Relaxed surfaces of TmFePd6 (P4/mmm)

Miller indices refer to the conventional cell with roughly a = 4.0 Å, c = 7.9 Å. A slab's termination, or an adsorbate's site, needn't be the most stable one. Unless it was free, the lattice is the bulk crystal's, which may come from another functional.

A (112) slab (5 Fe, 30 Pd and 5 Tm atoms, net moment 21.6 μB), relaxed in r2SCAN:
40
Lattice="5.6144 0 0 0 9.677 0 0 0 24.5814" pbc="T T F"
Pd 1.424 3.904 7.691
Pd 4.19 3.904 7.691
Tm 0 6.423 7.693
Pd 2.807 6.446 7.717
Pd 0 1.549 7.76
Pd 1.406 8.93 7.815
Pd 4.208 8.93 7.815
Fe 2.807 1.555 7.948
Fe 0 9.625 9.95
Pd 1.393 2.272 9.978
Pd 4.221 2.272 9.978
Pd 0 4.803 9.969
Tm 2.807 4.795 9.972
Pd 2.807 9.615 10.05
Pd 1.388 7.295 10.054
Pd 4.227 7.295 10.054
Pd 1.401 0.649 12.249
Pd 4.213 0.649 12.249
Tm 0 3.162 12.291
Pd 2.807 3.162 12.291
Pd 1.401 5.676 12.332
Pd 4.213 5.676 12.332
Pd 0 8.001 12.291
Fe 2.807 8.001 12.291
Pd 2.807 6.386 14.532
Pd 1.388 8.706 14.527
Pd 4.227 8.706 14.527
Pd 0 1.522 14.613
Tm 2.807 1.53 14.609
Pd 1.393 4.053 14.603
Pd 4.221 4.053 14.603
Fe 0 6.376 14.632
Fe 2.807 4.77 16.633
Pd 0 4.775 16.822
Pd 1.406 7.072 16.767
Pd 4.208 7.072 16.767
Pd 1.424 2.421 16.89
Pd 4.19 2.421 16.89
Tm 0 9.579 16.889
Pd 2.807 9.555 16.865

A (113) slab (12 Fe, 72 Pd and 12 Tm atoms, net moment 52.9 μB), relaxed in r2SCAN:
96
Lattice="5.6144 0 0 0 23.069 0 0 0 26.8092" pbc="T T F"
Pd 2.807 2.46 7.827
Fe 0 2.765 7.956
Pd 1.402 4.948 8.109
Pd 4.213 4.948 8.109
Pd 1.399 16.655 8.164
Pd 4.215 16.655 8.164
Pd 0 7.437 8.608
Tm 2.807 7.45 8.602
Tm 0 19.021 8.614
Pd 2.807 19.068 8.651
Pd 1.395 9.865 9.194
Pd 4.22 9.865 9.194
Pd 1.4 21.481 9.222
Pd 4.214 21.481 9.222
Pd 0 0.708 9.372
Fe 2.807 0.644 9.636
Pd 2.807 12.108 9.623
Fe 0 12.122 9.805
Pd 1.378 14.423 9.903
Pd 4.237 14.423 9.903
Pd 1.412 2.949 10.059
Pd 4.202 2.949 10.059
Tm 0 5.409 10.511
Pd 2.807 5.423 10.532
Pd 0 16.931 10.511
Tm 2.807 16.932 10.526
Pd 1.415 7.841 11.079
Pd 4.2 7.841 11.079
Pd 1.389 19.382 11.084
Pd 4.225 19.382 11.084
Fe 2.807 10.138 11.426
Pd 0 10.122 11.522
Pd 2.807 21.645 11.519
Fe 0 21.662 11.456
Pd 1.385 0.861 11.841
Pd 4.229 0.861 11.841
Pd 1.418 12.422 11.936
Pd 4.196 12.422 11.936
Tm 0 14.852 12.348
Pd 2.807 14.858 12.426
Pd 0 3.364 12.491
Tm 2.807 3.352 12.503
Pd 1.406 5.8 13.007
Pd 4.209 5.8 13.007
Pd 1.398 17.319 12.99
Pd 4.216 17.319 12.99
Fe 0 8.089 13.403
Pd 2.807 8.089 13.402
Pd 0 19.603 13.408
Fe 2.807 19.603 13.406
Pd 1.409 10.373 13.819
Pd 4.205 10.373 13.819
Pd 1.402 21.892 13.802
Pd 4.213 21.892 13.802
Tm 0 1.271 14.306
Pd 2.807 1.259 14.318
Pd 0 12.834 14.383
Tm 2.807 12.84 14.461
Pd 1.389 15.27 14.873
Pd 4.225 15.27 14.873
Pd 1.422 3.762 14.969
Pd 4.193 3.762 14.969
Pd 0 6.047 15.29
Pd 2.807 17.57 15.287
Fe 2.807 6.03 15.353
Fe 0 17.554 15.383
Pd 1.418 8.309 15.725
Pd 4.196 8.309 15.725
Pd 1.393 19.851 15.73
Pd 4.222 19.851 15.73
Tm 0 10.76 16.284
Pd 2.807 10.761 16.299
Pd 0 22.269 16.277
Tm 2.807 22.283 16.298
Pd 1.395 1.674 16.751
Pd 4.22 1.674 16.751
Pd 1.429 13.268 16.906
Pd 4.185 13.268 16.906
Fe 2.807 15.569 17.004
Fe 0 3.979 17.173
Pd 0 15.584 17.186
Pd 2.807 3.915 17.437
Pd 1.407 6.211 17.587
Pd 4.207 6.211 17.587
Pd 1.412 17.827 17.615
Pd 4.202 17.827 17.615
Pd 0 8.624 18.158
Tm 2.807 8.671 18.195
Tm 0 20.242 18.208
Pd 2.807 20.255 18.202
Pd 1.408 11.036 18.645
Pd 4.206 11.036 18.645
Pd 1.405 22.743 18.7
Pd 4.209 22.743 18.7
Fe 2.807 1.858 18.853
Pd 0 2.162 18.982

A (100) slab (3 Fe, 18 Pd and 3 Tm atoms, net moment 13.4 μB), relaxed in r2SCAN with the first 8 atoms held:
24
Lattice="3.97 0 0 0 7.8818 0 0 0 25.2249" pbc="T T F"
Tm 0 0 11.62
Pd 1.985 2.087 11.62
Fe 0 3.941 11.62
Pd 1.985 5.794 11.62
Pd 1.985 0 13.605
Pd 0 2.087 13.605
Pd 1.985 3.941 13.605
Pd 0 5.794 13.605
Tm 0 0 7.585
Pd 1.985 2.144 7.648
Pd 1.985 5.738 7.648
Fe 0 3.941 7.921
Pd 1.985 0 9.52
Pd 0 2.02 9.601
Pd 0 5.862 9.601
Pd 1.985 3.941 9.677
Tm 0 0 15.622
Pd 1.985 2.072 15.576
Fe 0 3.941 15.644
Pd 1.985 5.81 15.576
Pd 0 2.064 17.499
Pd 1.985 3.941 17.487
Pd 0 5.818 17.499
Pd 1.985 0 17.559

A (111) slab (8 Fe, 48 Pd and 8 Tm atoms, net moment 35.4 μB), relaxed in r2SCAN:
64
Lattice="5.6144 0 0 0 16.7335 0 0 0 25.8779" pbc="T T F"
Pd 2.807 3.657 7.79
Fe 0 3.604 7.956
Pd 1.401 1.435 8.363
Pd 4.213 1.435 8.363
Pd 1.371 9.955 8.544
Pd 4.244 9.955 8.544
Tm 2.807 15.725 8.927
Pd 0 15.76 8.931
Tm 0 7.52 8.958
Pd 2.807 7.518 9.012
Pd 1.391 5.097 9.539
Pd 4.223 5.097 9.539
Pd 1.379 13.303 9.593
Pd 4.235 13.303 9.593
Fe 2.807 2.771 10.215
Pd 0 2.791 10.298
Fe 0 11.134 10.43
Pd 2.807 11.16 10.473
Pd 1.414 0.515 10.94
Pd 4.2 0.515 10.94
Pd 1.395 8.914 11.053
Pd 4.22 8.914 11.053
Tm 0 14.806 11.543
Pd 2.807 14.808 11.545
Pd 0 6.495 11.588
Tm 2.807 6.495 11.624
Pd 1.406 4.06 12.217
Pd 4.208 4.06 12.217
Pd 1.396 12.448 12.331
Pd 4.218 12.448 12.331
Fe 0 1.814 12.895
Pd 2.807 1.818 12.872
Pd 0 10.206 13.006
Fe 2.807 10.21 12.983
Pd 1.411 16.31 13.547
Pd 4.204 16.31 13.547
Pd 1.401 7.965 13.661
Pd 4.213 7.965 13.661
Tm 0 5.529 14.254
Pd 2.807 5.529 14.289
Pd 0 13.95 14.333
Tm 2.807 13.952 14.335
Pd 1.412 3.11 14.825
Pd 4.202 3.11 14.825
Pd 1.393 11.509 14.938
Pd 4.221 11.509 14.938
Pd 0 0.864 15.405
Fe 2.807 0.891 15.448
Pd 2.807 9.233 15.58
Fe 0 9.254 15.663
Pd 1.416 6.928 16.339
Pd 4.198 6.928 16.339
Pd 1.428 15.455 16.284
Pd 4.186 15.455 16.284
Pd 0 4.506 16.866
Tm 2.807 4.504 16.92
Pd 2.807 12.998 16.946
Tm 0 13.033 16.951
Pd 1.437 2.069 17.334
Pd 4.178 2.069 17.334
Pd 1.406 10.589 17.515
Pd 4.208 10.589 17.515
Fe 2.807 8.42 17.922
Pd 0 8.368 18.087
